Relaxed structures from a DFT study of interstitial F at the 1/2⟨110⟩ edge dislocation in Ni (Fm-3m)

They can include metastable forms and reference structures, such as a clean host or a free molecule. Learned potentials proposed many of the starting structures, and made any amorphous part.

The defect in the dipole's cell (FNi744, net moment 478.7 μB), relaxed in RPBE with the first 508 atoms held:
745
Lattice="39.1815 0 0 0.065 24.6281 2.177 0 0 8.7077" pbc="T T T"
Ni 5.108 1.244 0.644
Ni 7.734 1.296 0.631
Ni 10.379 1.299 0.629
Ni 13.014 1.258 0.639
Ni 28.683 6.847 0.636
Ni 23.668 6.92 0.636
Ni 26.174 6.865 0.636
Ni 31.193 6.863 0.636
Ni 33.701 6.915 0.635
Ni 21.172 7.009 0.636
Ni 36.202 7.001 0.634
Ni 18.698 7.128 0.649
Ni 38.684 7.111 0.64
Ni 33.866 0.796 0.716
Ni 36.464 0.9 0.699
Ni 39.068 1.021 0.682
Ni 2.495 1.144 0.663
Ni 15.633 1.165 0.658
Ni 1.95 7.242 0.672
Ni 16.267 7.271 0.694
Ni 4.35 7.377 0.751
Ni 13.881 7.39 0.792
Ni 6.726 7.414 0.866
Ni 9.112 7.386 0.933
Ni 11.504 7.396 0.901
Ni 17.029 3.124 1.344
Ni 3.725 3.226 1.322
Ni 14.4 3.247 1.309
Ni 6.372 3.305 1.284
Ni 9.052 3.316 1.261
Ni 11.738 3.307 1.273
Ni 32.53 2.794 1.404
Ni 35.106 2.874 1.392
Ni 37.691 2.981 1.375
Ni 1.107 3.103 1.352
Ni 24.971 8.947 1.364
Ni 27.45 8.913 1.356
Ni 29.931 8.911 1.356
Ni 32.411 8.943 1.363
Ni 22.498 9.021 1.375
Ni 34.887 9.013 1.372
Ni 20.04 9.131 1.393
Ni 37.35 9.117 1.386
Ni 0.614 9.246 1.412
Ni 17.6 9.268 1.424
Ni 34.765 15.207 1.408
Ni 3.046 9.382 1.454
Ni 15.171 9.404 1.471
Ni 5.475 9.473 1.51
Ni 12.743 9.474 1.529
Ni 37.196 15.342 1.452
Ni 0.458 15.472 1.48
Ni 2.919 15.581 1.495
Ni 15.308 15.595 1.495
Ni 5.393 15.655 1.505
Ni 7.874 15.692 1.512
Ni 10.355 15.694 1.513
Ni 12.835 15.663 1.506
Ni 7.901 9.487 1.557
Ni 10.321 9.48 1.565
Ni 7.706 5.32 1.839
Ni 10.4 5.315 1.826
Ni 4.979 5.29 1.928
Ni 13.115 5.297 1.888
Ni 18.449 5.08 2.047
Ni 2.304 5.186 2.016
Ni 15.824 5.208 1.991
Ni 26.131 4.813 2.101
Ni 28.675 4.793 2.104
Ni 31.219 4.811 2.102
Ni 23.583 4.872 2.093
Ni 33.765 4.868 2.095
Ni 21.026 4.964 2.076
Ni 36.318 4.956 2.081
Ni 38.884 5.065 2.058
Ni 31.156 10.986 2.083
Ni 33.618 11.035 2.101
Ni 36.073 11.129 2.122
Ni 38.519 11.255 2.146
Ni 6.521 23.87 2.143
Ni 9.123 23.899 2.14
Ni 11.729 23.88 2.143
Ni 1.777 11.389 2.175
Ni 16.441 11.41 2.183
Ni 4.22 11.498 2.208
Ni 13.998 11.509 2.219
Ni 6.668 11.551 2.242
Ni 35.863 17.345 2.189
Ni 38.304 17.478 2.225
Ni 1.602 17.592 2.234
Ni 4.101 17.68 2.233
Ni 6.608 17.737 2.232
Ni 11.627 17.743 2.233
Ni 14.134 17.693 2.233
Ni 9.118 17.758 2.233
Ni 35.293 23.446 2.207
Ni 37.903 23.568 2.189
Ni 1.325 23.69 2.171
Ni 3.924 23.797 2.155
Ni 14.329 23.814 2.152
Ni 9.111 11.559 2.261
Ni 11.552 11.55 2.251
Ni 1.19 1.083 2.85
Ni 16.941 1.103 2.846
Ni 3.801 1.199 2.83
Ni 14.324 1.217 2.825
Ni 6.419 1.277 2.813
Ni 9.055 1.302 2.806
Ni 11.7 1.285 2.81
Ni 29.938 6.85 2.813
Ni 24.92 6.888 2.813
Ni 27.428 6.852 2.813
Ni 32.447 6.885 2.813
Ni 22.418 6.961 2.812
Ni 34.953 6.954 2.812
Ni 19.931 7.065 2.817
Ni 37.446 7.053 2.812
Ni 0.732 7.174 2.829
Ni 17.476 7.196 2.843
Ni 34.812 13.142 2.85
Ni 32.568 0.757 2.899
Ni 35.164 0.845 2.885
Ni 37.765 0.959 2.868
Ni 3.156 7.313 2.882
Ni 15.07 7.342 2.914
Ni 37.253 13.266 2.881
Ni 0.512 13.399 2.909
Ni 2.961 13.516 2.931
Ni 15.26 13.531 2.935
Ni 5.305 19.762 2.947
Ni 7.85 19.805 2.942
Ni 10.393 19.809 2.942
Ni 12.938 19.773 2.947
Ni 5.539 7.412 2.986
Ni 12.693 7.405 3.028
Ni 5.42 13.593 2.951
Ni 7.882 13.627 2.967
Ni 10.342 13.628 2.97
Ni 12.802 13.6 2.956
Ni 36.792 19.465 3.01
Ni 0.195 19.583 2.977
Ni 2.755 19.685 2.958
Ni 7.917 7.398 3.088
Ni 10.31 7.385 3.107
Ni 7.709 3.316 3.446
Ni 10.396 3.313 3.439
Ni 38.988 3.041 3.541
Ni 18.335 3.058 3.535
Ni 2.413 3.166 3.515
Ni 15.718 3.189 3.505
Ni 5.044 3.275 3.48
Ni 13.074 3.287 3.467
Ni 26.21 8.926 3.536
Ni 28.69 8.908 3.532
Ni 31.171 8.923 3.536
Ni 23.733 8.979 3.546
Ni 33.65 8.973 3.544
Ni 31.243 2.767 3.585
Ni 33.817 2.83 3.576
Ni 36.397 2.925 3.561
Ni 21.267 9.072 3.56
Ni 36.121 9.061 3.555
Ni 18.818 9.197 3.583
Ni 38.576 9.179 3.574
Ni 1.832 9.315 3.608
Ni 16.385 9.34 3.623
Ni 35.98 15.273 3.609
Ni 38.416 15.409 3.645
Ni 3.975 21.765 3.647
Ni 6.55 21.832 3.638
Ni 11.697 21.841 3.638
Ni 14.274 21.78 3.647
Ni 9.123 21.859 3.636
Ni 4.26 9.437 3.658
Ni 13.957 9.45 3.677
Ni 6.689 9.487 3.714
Ni 9.111 9.482 3.743
Ni 11.531 9.481 3.729
Ni 1.686 15.53 3.666
Ni 4.155 15.623 3.677
Ni 14.072 15.634 3.678
Ni 6.633 15.678 3.686
Ni 9.115 15.697 3.69
Ni 11.595 15.683 3.687
Ni 35.373 21.423 3.711
Ni 37.983 21.548 3.684
Ni 1.394 21.666 3.663
Ni 9.055 5.318 4.001
Ni 11.751 5.312 4.023
Ni 6.346 5.315 4.052
Ni 14.48 5.262 4.12
Ni 19.742 5.019 4.241
Ni 37.598 5.008 4.248
Ni 0.997 5.125 4.218
Ni 17.145 5.144 4.201
Ni 3.63 5.245 4.156
Ni 24.858 4.838 4.275
Ni 27.404 4.798 4.28
Ni 29.947 4.797 4.28
Ni 32.491 4.835 4.277
Ni 22.306 4.915 4.263
Ni 35.04 4.909 4.266
Ni 32.387 11.005 4.269
Ni 34.847 11.077 4.288
Ni 37.297 11.19 4.31
Ni 0.557 11.322 4.337
Ni 17.661 11.343 4.344
Ni 34.66 17.274 4.329
Ni 2.625 23.747 4.339
Ni 5.222 23.839 4.325
Ni 15.63 23.765 4.337
Ni 7.821 23.89 4.318
Ni 10.426 23.895 4.318
Ni 13.029 23.852 4.323
Ni 2.998 11.449 4.368
Ni 5.444 11.532 4.402
Ni 12.774 11.536 4.413
Ni 15.22 11.467 4.377
Ni 7.89 11.559 4.431
Ni 10.331 11.557 4.436
Ni 37.078 17.414 4.389
Ni 0.359 17.538 4.409
Ni 2.849 17.64 4.411
Ni 5.354 17.713 4.409
Ni 12.881 17.723 4.41
Ni 7.863 17.752 4.409
Ni 10.373 17.755 4.41
Ni 33.986 23.393 4.394
Ni 36.598 23.506 4.375
Ni 39.206 23.63 4.357
Ni 39.068 1.021 5.036
Ni 2.495 1.144 5.017
Ni 5.109 1.244 4.998
Ni 15.633 1.165 5.012
Ni 7.734 1.296 4.985
Ni 10.379 1.299 4.983
Ni 13.014 1.258 4.993
Ni 28.683 6.847 4.99
Ni 23.668 6.92 4.989
Ni 26.174 6.865 4.99
Ni 31.193 6.863 4.99
Ni 33.701 6.915 4.989
Ni 21.172 7.009 4.99
Ni 36.202 7.001 4.988
Ni 18.698 7.128 5.003
Ni 38.684 7.111 4.994
Ni 1.95 7.242 5.026
Ni 16.267 7.271 5.048
Ni 33.589 13.097 5.01
Ni 36.033 13.2 5.043
Ni 33.866 0.796 5.069
Ni 36.464 0.9 5.053
Ni 4.35 7.376 5.105
Ni 13.881 7.39 5.146
Ni 38.473 13.333 5.073
Ni 1.735 13.461 5.097
Ni 4.189 13.56 5.118
Ni 6.651 13.615 5.137
Ni 9.112 13.63 5.148
Ni 11.572 13.618 5.142
Ni 14.032 13.571 5.123
Ni 1.477 19.636 5.143
Ni 4.031 19.727 5.128
Ni 14.212 19.741 5.128
Ni 6.578 19.788 5.12
Ni 9.122 19.812 5.119
Ni 11.665 19.796 5.121
Ni 6.726 7.414 5.22
Ni 35.48 19.403 5.214
Ni 38.089 19.525 5.168
Ni 9.112 7.386 5.287
Ni 11.504 7.395 5.255
Ni 6.372 3.305 5.638
Ni 9.051 3.316 5.615
Ni 11.738 3.307 5.626
Ni 35.106 2.874 5.746
Ni 37.691 2.981 5.728
Ni 1.107 3.103 5.706
Ni 17.029 3.124 5.698
Ni 3.725 3.226 5.675
Ni 14.4 3.247 5.663
Ni 24.971 8.947 5.717
Ni 27.45 8.913 5.71
Ni 29.931 8.911 5.71
Ni 32.411 8.943 5.716
Ni 22.498 9.021 5.729
Ni 34.887 9.013 5.726
Ni 20.04 9.131 5.746
Ni 37.35 9.117 5.739
Ni 32.53 2.794 5.758
Ni 0.614 9.246 5.765
Ni 17.6 9.268 5.778
Ni 3.046 9.382 5.808
Ni 15.171 9.404 5.825
Ni 34.765 15.207 5.761
Ni 37.196 15.342 5.806
Ni 0.458 15.472 5.834
Ni 2.919 15.581 5.849
Ni 15.308 15.595 5.849
Ni 0.1 21.609 5.85
Ni 2.686 21.719 5.832
Ni 5.263 21.803 5.819
Ni 12.985 21.815 5.818
Ni 7.837 21.851 5.813
Ni 10.41 21.855 5.814
Ni 5.475 9.473 5.864
Ni 7.901 9.487 5.911
Ni 10.321 9.48 5.919
Ni 12.743 9.474 5.883
Ni 5.393 15.655 5.858
Ni 7.874 15.692 5.866
Ni 10.355 15.694 5.867
Ni 12.835 15.663 5.86
Ni 36.681 21.485 5.874
Ni 7.706 5.32 6.193
Ni 10.4 5.315 6.18
Ni 13.115 5.297 6.241
Ni 15.824 5.208 6.345
Ni 4.98 5.29 6.282
Ni 23.583 4.872 6.447
Ni 33.765 4.868 6.449
Ni 21.026 4.964 6.43
Ni 36.318 4.956 6.435
Ni 18.449 5.08 6.401
Ni 38.884 5.065 6.412
Ni 2.304 5.186 6.37
Ni 31.156 10.986 6.437
Ni 26.131 4.813 6.455
Ni 28.675 4.793 6.458
Ni 31.219 4.811 6.456
Ni 33.618 11.035 6.455
Ni 36.073 11.129 6.476
Ni 38.519 11.255 6.5
Ni 1.777 11.389 6.529
Ni 16.441 11.41 6.537
Ni 35.863 17.345 6.543
Ni 37.903 23.568 6.542
Ni 1.325 23.69 6.525
Ni 3.924 23.797 6.508
Ni 14.329 23.814 6.506
Ni 6.521 23.87 6.497
Ni 9.123 23.899 6.494
Ni 11.729 23.88 6.496
Ni 4.22 11.498 6.562
Ni 13.998 11.509 6.572
Ni 6.668 11.551 6.596
Ni 9.111 11.559 6.614
Ni 11.552 11.55 6.605
Ni 38.304 17.478 6.579
Ni 1.602 17.592 6.588
Ni 4.101 17.68 6.587
Ni 6.608 17.737 6.586
Ni 11.627 17.743 6.587
Ni 14.134 17.693 6.587
Ni 9.118 17.758 6.587
Ni 35.293 23.446 6.561
Ni 35.164 0.845 7.239
Ni 37.765 0.959 7.222
Ni 1.19 1.083 7.204
Ni 16.941 1.103 7.2
Ni 3.801 1.199 7.184
Ni 14.324 1.217 7.179
Ni 6.419 1.277 7.167
Ni 9.056 1.302 7.16
Ni 11.699 1.285 7.164
Ni 29.938 6.85 7.167
Ni 24.92 6.888 7.167
Ni 27.428 6.852 7.167
Ni 32.447 6.885 7.167
Ni 22.418 6.961 7.166
Ni 34.953 6.954 7.166
Ni 19.931 7.065 7.171
Ni 37.446 7.053 7.167
Ni 0.732 7.174 7.183
Ni 17.476 7.196 7.197
Ni 3.156 7.313 7.236
Ni 34.812 13.142 7.204
Ni 37.253 13.266 7.235
Ni 32.568 0.757 7.253
Ni 15.07 7.342 7.268
Ni 5.539 7.412 7.34
Ni 0.512 13.399 7.263
Ni 2.961 13.516 7.285
Ni 15.26 13.531 7.289
Ni 5.42 13.593 7.305
Ni 7.882 13.627 7.321
Ni 10.342 13.628 7.324
Ni 12.802 13.6 7.31
Ni 0.195 19.583 7.331
Ni 2.755 19.685 7.312
Ni 5.305 19.762 7.3
Ni 7.85 19.805 7.296
Ni 10.393 19.809 7.296
Ni 12.938 19.773 7.301
Ni 7.917 7.398 7.442
Ni 12.694 7.405 7.382
Ni 36.792 19.465 7.364
Ni 10.31 7.385 7.461
Ni 5.044 3.275 7.834
Ni 7.709 3.316 7.8
Ni 10.396 3.314 7.793
Ni 13.074 3.287 7.821
Ni 31.243 2.767 7.939
Ni 33.817 2.83 7.93
Ni 36.397 2.925 7.915
Ni 38.988 3.041 7.895
Ni 18.335 3.058 7.889
Ni 2.413 3.167 7.869
Ni 15.718 3.19 7.859
Ni 26.21 8.926 7.89
Ni 28.69 8.908 7.886
Ni 31.171 8.923 7.89
Ni 23.733 8.979 7.9
Ni 33.65 8.973 7.898
Ni 21.267 9.072 7.914
Ni 36.121 9.061 7.909
Ni 18.818 9.197 7.937
Ni 38.576 9.179 7.928
Ni 1.832 9.315 7.962
Ni 16.385 9.34 7.977
Ni 4.26 9.437 8.012
Ni 13.957 9.45 8.031
Ni 35.98 15.273 7.963
Ni 38.416 15.409 7.999
Ni 1.686 15.53 8.02
Ni 4.155 15.623 8.031
Ni 14.072 15.634 8.032
Ni 6.633 15.678 8.04
Ni 9.115 15.697 8.045
Ni 11.595 15.683 8.042
Ni 37.984 21.548 8.038
Ni 1.394 21.666 8.017
Ni 3.975 21.765 8.001
Ni 6.55 21.832 7.992
Ni 11.697 21.841 7.992
Ni 14.274 21.78 8.001
Ni 9.123 21.859 7.99
Ni 6.689 9.487 8.068
Ni 9.111 9.482 8.098
Ni 11.531 9.481 8.083
Ni 35.373 21.423 8.065
Ni 6.346 5.315 8.406
Ni 9.054 5.318 8.355
Ni 11.751 5.312 8.377
Ni 3.63 5.245 8.51
Ni 14.48 5.262 8.474
Ni 24.858 4.838 8.629
Ni 27.404 4.798 8.634
Ni 29.947 4.797 8.635
Ni 32.491 4.835 8.631
Ni 22.306 4.915 8.617
Ni 35.04 4.909 8.62
Ni 19.742 5.019 8.595
Ni 37.598 5.008 8.602
Ni 0.997 5.125 8.572
Ni 17.145 5.144 8.556
Ni 32.387 11.005 8.623
Ni 34.847 11.077 8.642
Ni 37.297 11.19 8.664
Ni 0.557 11.322 8.691
Ni 17.661 11.343 8.698
Ni 2.998 11.449 8.722
Ni 15.22 11.467 8.731
Ni 34.66 17.274 8.683
Ni 37.078 17.414 8.743
Ni 33.986 23.393 8.749
Ni 36.598 23.506 8.729
Ni 39.206 23.63 8.711
Ni 2.625 23.747 8.694
Ni 5.222 23.839 8.679
Ni 15.63 23.765 8.691
Ni 7.821 23.89 8.672
Ni 10.426 23.895 8.672
Ni 13.029 23.852 8.677
Ni 5.444 11.532 8.757
Ni 12.774 11.536 8.767
Ni 7.89 11.559 8.785
Ni 10.331 11.557 8.79
Ni 0.359 17.538 8.763
Ni 2.85 17.64 8.765
Ni 5.354 17.713 8.763
Ni 12.881 17.723 8.764
Ni 7.863 17.752 8.763
Ni 10.373 17.755 8.764
Ni 33.589 13.097 9.364
Ni 36.033 13.2 9.397
Ni 38.473 13.333 9.427
Ni 1.735 13.461 9.452
Ni 4.189 13.56 9.472
Ni 6.651 13.615 9.491
Ni 9.112 13.63 9.502
Ni 11.572 13.618 9.496
Ni 14.032 13.571 9.477
Ni 38.089 19.525 9.522
Ni 1.477 19.636 9.497
Ni 4.031 19.727 9.482
Ni 14.212 19.741 9.482
Ni 6.578 19.788 9.475
Ni 9.121 19.812 9.473
Ni 11.665 19.796 9.475
Ni 35.48 19.403 9.569
Ni 36.681 21.485 10.228
Ni 0.1 21.609 10.204
Ni 2.686 21.719 10.186
Ni 5.263 21.803 10.173
Ni 12.985 21.815 10.173
Ni 7.837 21.851 10.168
Ni 10.41 21.855 10.168
Ni 26.061 0.724 0.702
Ni 28.674 0.715 0.716
Ni 31.273 0.739 0.721
Ni 23.461 0.804 0.691
Ni 20.854 0.92 0.684
Ni 18.244 1.046 0.675
Ni 29.914 15.09 1.334
Ni 27.381 2.749 1.401
Ni 24.809 2.794 1.393
Ni 29.956 2.757 1.407
Ni 22.229 2.884 1.38
Ni 19.637 2.998 1.366
Ni 25.065 15.095 1.373
Ni 32.338 15.118 1.365
Ni 22.63 15.205 1.409
Ni 20.206 15.36 1.449
Ni 17.765 15.488 1.475
Ni 28.707 17.176 1.995
Ni 31.09 17.163 2.038
Ni 23.771 11.036 2.108
Ni 26.232 10.979 2.091
Ni 28.695 10.964 2.08
Ni 21.319 11.14 2.126
Ni 26.329 17.094 2.066
Ni 23.928 17.179 2.118
Ni 33.463 17.218 2.12
Ni 18.879 11.274 2.152
Ni 21.537 17.368 2.181
Ni 19.092 17.494 2.21
Ni 16.62 17.606 2.224
Ni 27.446 23.324 2.223
Ni 30.081 23.326 2.226
Ni 24.755 23.355 2.19
Ni 32.694 23.366 2.228
Ni 22.134 23.471 2.18
Ni 19.522 23.599 2.176
Ni 16.922 23.715 2.167
Ni 27.478 13.027 2.803
Ni 29.92 13.03 2.802
Ni 25.03 13.053 2.831
Ni 32.367 13.062 2.82
Ni 24.764 0.749 2.873
Ni 27.359 0.695 2.881
Ni 29.977 0.722 2.9
Ni 22.159 0.858 2.864
Ni 19.55 0.982 2.856
Ni 22.583 13.147 2.856
Ni 20.147 13.284 2.883
Ni 17.708 13.417 2.91
Ni 23.105 19.345 2.98
Ni 20.538 19.489 2.959
Ni 18.007 19.603 2.955
Ni 15.473 19.701 2.951
Ni 34.183 19.348 3.065
Ni 28.828 19.273 3.245
Ni 31.532 19.281 3.156
Ni 20.936 2.938 3.55
Ni 26.283 15.088 3.537
Ni 28.702 15.096 3.506
Ni 31.125 15.098 3.523
Ni 28.664 2.741 3.579
Ni 23.522 2.833 3.563
Ni 26.095 2.763 3.573
Ni 23.848 15.147 3.571
Ni 33.551 15.156 3.564
Ni 21.425 15.293 3.609
Ni 18.989 15.426 3.64
Ni 16.538 15.544 3.662
Ni 26.211 19.282 3.697
Ni 24.65 21.307 3.7
Ni 32.773 21.331 3.745
Ni 22.021 21.45 3.67
Ni 19.417 21.579 3.668
Ni 16.84 21.689 3.657
Ni 27.499 21.326 3.781
Ni 30.139 21.29 3.76
Ni 27.525 17.202 4.192
Ni 29.904 17.172 4.177
Ni 25.001 11.002 4.277
Ni 27.463 10.968 4.261
Ni 29.926 10.968 4.257
Ni 22.544 11.084 4.294
Ni 20.099 11.207 4.315
Ni 25.122 17.15 4.252
Ni 32.275 17.18 4.257
Ni 22.753 17.297 4.335
Ni 18.223 23.657 4.348
Ni 20.321 17.433 4.373
Ni 17.859 17.552 4.394
Ni 15.377 17.652 4.405
Ni 26.082 23.293 4.362
Ni 28.778 23.322 4.408
Ni 31.387 23.333 4.406
Ni 23.447 23.405 4.36
Ni 20.829 23.532 4.355
Ni 23.466 0.795 5.043
Ni 20.854 0.92 5.038
Ni 18.244 1.045 5.029
Ni 26.254 13.035 4.991
Ni 28.7 13.023 4.975
Ni 31.144 13.04 4.985
Ni 23.805 13.096 5.02
Ni 21.366 13.217 5.046
Ni 26.064 0.711 5.051
Ni 28.655 0.686 5.061
Ni 31.273 0.737 5.078
Ni 18.928 13.351 5.073
Ni 16.485 13.478 5.099
Ni 21.816 19.426 5.129
Ni 19.275 19.547 5.132
Ni 16.74 19.654 5.129
Ni 24.37 19.284 5.216
Ni 32.859 19.308 5.283
Ni 30.203 19.27 5.356
Ni 27.576 19.26 5.581
Ni 24.811 2.791 5.745
Ni 22.232 2.881 5.733
Ni 19.637 2.998 5.72
Ni 25.064 15.109 5.729
Ni 27.497 15.083 5.687
Ni 29.916 15.089 5.685
Ni 32.338 15.12 5.72
Ni 27.38 2.744 5.752
Ni 29.95 2.747 5.757
Ni 22.639 15.224 5.768
Ni 20.208 15.36 5.802
Ni 17.765 15.487 5.829
Ni 26.002 21.202 5.845
Ni 20.713 21.517 5.847
Ni 18.127 21.635 5.838
Ni 15.554 21.739 5.829
Ni 28.84 21.295 5.949
Ni 31.461 21.307 5.934
Ni 23.315 21.393 5.858
Ni 34.078 21.374 5.906
Ni 28.718 17.16 6.347
Ni 26.232 10.978 6.444
Ni 28.695 10.963 6.434
Ni 26.333 17.15 6.366
Ni 31.087 17.171 6.393
Ni 23.771 11.036 6.461
Ni 21.319 11.141 6.48
Ni 18.878 11.273 6.505
Ni 23.954 17.221 6.488
Ni 33.462 17.219 6.475
Ni 21.537 17.366 6.529
Ni 24.776 23.329 6.532
Ni 27.399 23.257 6.537
Ni 22.135 23.471 6.537
Ni 19.524 23.596 6.529
Ni 16.923 23.714 6.52
Ni 19.091 17.493 6.561
Ni 16.62 17.605 6.577
Ni 30.082 23.32 6.589
Ni 32.692 23.362 6.58
Ni 27.364 0.703 7.236
Ni 29.96 0.706 7.242
Ni 24.765 0.753 7.224
Ni 22.16 0.858 7.216
Ni 19.55 0.983 7.21
Ni 27.479 13.021 7.156
Ni 29.921 13.029 7.155
Ni 22.582 13.148 7.209
Ni 25.028 13.053 7.181
Ni 32.367 13.063 7.175
Ni 20.145 13.28 7.236
Ni 17.707 13.416 7.264
Ni 23.061 19.361 7.288
Ni 20.534 19.487 7.307
Ni 18.004 19.602 7.307
Ni 15.471 19.701 7.304
Ni 25.825 19.238 7.42
Ni 34.185 19.349 7.418
Ni 28.981 19.262 7.549
Ni 31.548 19.286 7.502
Ni 28.667 2.745 7.933
Ni 23.522 2.833 7.917
Ni 26.096 2.765 7.927
Ni 20.936 2.938 7.903
Ni 23.844 15.142 7.923
Ni 26.28 15.08 7.875
Ni 28.705 15.086 7.858
Ni 31.123 15.103 7.877
Ni 33.55 15.157 7.918
Ni 21.418 15.288 7.96
Ni 18.986 15.424 7.993
Ni 16.537 15.544 8.016
Ni 27.387 21.193 8.029
Ni 24.66 21.316 8.037
Ni 22.016 21.456 8.035
Ni 19.416 21.578 8.02
Ni 16.84 21.688 8.01
Ni 30.145 21.301 8.132
Ni 32.774 21.334 8.098
Ni 27.496 17.167 8.501
Ni 29.89 17.173 8.548
Ni 25.001 11.001 8.629
Ni 27.464 10.966 8.614
Ni 29.926 10.968 8.611
Ni 22.543 11.082 8.647
Ni 25.133 17.121 8.608
Ni 32.271 17.183 8.611
Ni 20.098 11.204 8.669
Ni 22.733 17.282 8.679
Ni 20.311 17.43 8.727
Ni 17.856 17.552 8.748
Ni 26.099 23.303 8.708
Ni 28.721 23.271 8.733
Ni 23.454 23.401 8.713
Ni 20.827 23.535 8.709
Ni 18.223 23.656 8.702
Ni 15.376 17.651 8.758
Ni 31.386 23.336 8.761
Ni 26.255 13.03 9.344
Ni 28.699 13.024 9.33
Ni 31.143 13.041 9.339
Ni 23.806 13.09 9.374
Ni 21.363 13.211 9.398
Ni 18.928 13.351 9.427
Ni 24.161 19.221 9.384
Ni 16.485 13.478 9.453
Ni 21.765 19.427 9.493
Ni 19.259 19.547 9.486
Ni 16.734 19.655 9.483
Ni 27.808 19.248 9.627
Ni 32.867 19.31 9.638
Ni 30.242 19.281 9.739
Ni 27.496 15.086 10.034
Ni 23.324 21.388 10.218
Ni 20.703 21.522 10.204
Ni 18.124 21.637 10.193
Ni 15.553 21.74 10.183
Ni 28.812 21.315 10.308
Ni 31.472 21.316 10.293
Ni 26.102 21.42 10.252
Ni 34.081 21.376 10.26
F 25.902 19.387 10.388
